Tetragonal Nb4CuSn from first principles

Nb4CuSn was built from Ta4CuGa (I422; itself a constructed crystal) by replacing Ta by Nb, then replacing Ga by Sn.

How was it computed?
The geometry is from r2SCAN (our DFT code, 500 eV cutoff) under symmetry constraints. Values from the hybrid HSE06 (our DFT code), PBEsol (our DFT code) and the machine-learned potential SevenNet-0 follow a separate relaxation.

Computing times, on virtual CPUs of a shared AMD EPYC server
Method | k-points | One run
r2SCAN (our DFT code) | 8×8×8 | 44 s on 1 CPU
r2SCAN (GPAW) | 8×8×8 | not given
PBEsol (our DFT code) | 8×8×8 | 46 s on 1 CPU
SCAN (GPAW) | 8×8×8 | not given
SCAN+rVV10 (VASP) | 8×8×8 | not given
HISS (our DFT code) | 7×7×7 | 72 s on 4 CPUs
HSE06 (our DFT code) | 7×7×7 | 64 s on 4 CPUs
SevenNet-0 | n/a | under 1 s on 1 CPU
PBEsol+DMFT (w2dynamics) | 10×10×10 | not given
One run is the wall time to compute the 6-atom cell from scratch, at fixed geometry with those k-points, plus any analysis of its bands, orbitals and charges, which differs between methods. DMFT's k-points and times are for primitive cells, which can have fewer atoms, and one run covers its bands and all the iterations of its loop.

HSE06 tends to make a metal's bands too wide and its moments too large, so a GGA is often nearer to measurement. The density of states is a broadened average over interpolated bands, and can be 20% or more from the value at the Fermi level itself.

Where are the atoms?
Tetragonal, I422 (No. 97), with a = 6.410 Å, c = 5.224 Å
Cu 2a (0, 0, 0)
Sn 2b (0, 0, 1/2)
Nb 8j (0.150, 0.350, 1/4)

What does the calculation predict?
Property | r2SCAN | HSE06 | PBEsol | SevenNet-0
Formation energy (eV/atom) | 0.045 | 0.052 | 0.050 | 0.013
Volume per atom (Å³) | 17.89 | 17.72 | 17.48 | 17.90
Bulk modulus (GPa) | n/a | 178 | 177 | 196
Density of states at E_F (states/eV per atom) | 0.75 | 0.60 | 0.80 | n/a
Shear modulus (GPa) | n/a | 90 | 81 | 42
Debye temperature from elasticity (K) | n/a | 410 | 389 | 287
Highest phonon at Γ (cm⁻¹) | 291 | 298 | 294 | 242

It has no band gap in r2SCAN, and the states at the Fermi level are mainly Nb d. It has none in HISS or HSE06 either. Dynamical mean-field theory (PBEsol+DMFT in w2dynamics; U = 3 eV and J = 0.48 eV on Nb d) describes the paramagnet at 600 K. Such results depend on U and J. The paramagnet is a Fermi liquid. It has a mass enhancement of 1.1 and no large unscreened d moment.

What is known of its stability?
At 0 K, r2SCAN finds no imaginary vibration at the zone centre. In r2SCAN it is unstable against its elements.